Relaxed surfaces of Ba3Sr4O7 (R-3m)

Miller indices refer to the conventional cell with roughly a = 3.8 Å, c = 64.3 Å. A slab's termination, or an adsorbate's site, needn't be the most stable one. Unless it was free, the lattice is the bulk crystal's, which may come from another functional.

A (0 1 -1 14) slab (18 Ba, 42 O and 24 Sr atoms), relaxed in r2SCAN+rVV10 with the first 28 atoms held:
84
Lattice="3.7402 0 0 0 26.3059 0 0 0 29.2498" pbc="T T F"
O 0 7.466 13.202
O 0 15.028 13.234
Sr 1.87 2.036 13.347
O 0 3.847 13.299
Sr 1.87 5.657 13.252
Ba 1.87 9.438 13.267
O 0 11.409 13.332
Sr 1.87 13.219 13.283
Ba 1.87 17 13.299
Sr 1.87 20.781 13.316
O 0 22.59 13.267
Ba 1.87 24.562 13.332
O 0 0.227 13.397
O 0 18.971 13.365
Sr 0 3.796 15.902
O 1.87 5.604 15.853
Ba 0 7.576 15.918
Sr 0 11.357 15.934
O 1.87 13.166 15.885
O 1.87 20.729 15.918
Sr 0 0.175 15.998
O 1.87 1.985 15.95
O 1.87 9.548 15.983
Ba 0 15.138 15.95
O 1.87 17.11 16.016
Sr 0 18.919 15.967
Ba 0 22.7 15.983
O 1.87 24.672 16.048
Ba 1.87 2.025 7.93
Ba 1.87 13.203 7.859
Ba 1.87 20.781 7.895
O 0 11.188 8.034
O 0 0.025 8.097
Sr 1.87 9.342 8.065
O 0 15.141 8.098
Sr 1.87 16.943 8.075
O 0 18.774 8.06
O 0 22.712 8.135
Sr 1.87 24.504 8.11
O 0 3.94 8.182
Sr 1.87 5.732 8.156
O 0 7.532 8.16
O 1.87 2.096 10.648
Sr 0 7.514 10.643
O 1.87 9.31 10.55
Ba 0 11.326 10.602
O 1.87 13.278 10.563
Sr 0 15.071 10.604
O 1.87 16.879 10.558
Ba 0 18.89 10.636
O 1.87 20.843 10.6
Sr 0 22.633 10.644
O 1.87 24.441 10.595
Ba 0 0.138 10.672
Sr 0 3.871 10.686
O 1.87 5.692 10.654
O 0 0.14 18.596
Sr 1.87 1.961 18.564
O 0 3.736 18.602
Ba 1.87 5.694 18.578
Sr 1.87 9.505 18.606
O 0 11.295 18.65
Ba 1.87 13.248 18.614
Sr 1.87 17.067 18.645
Ba 1.87 20.812 18.648
Sr 1.87 24.624 18.607
O 0 7.697 18.655
O 0 15.259 18.692
O 0 18.86 18.687
O 0 22.828 18.7
Sr 0 0.1 21.093
O 1.87 1.892 21.068
Sr 0 7.634 21.139
O 1.87 9.426 21.114
O 1.87 24.605 21.09
O 1.87 5.807 21.152
O 1.87 13.364 21.19
Sr 0 15.195 21.175
O 1.87 16.996 21.152
O 1.87 20.95 21.216
Sr 0 22.796 21.185
Ba 0 3.807 21.32
Ba 0 11.357 21.355
Ba 0 18.934 21.39
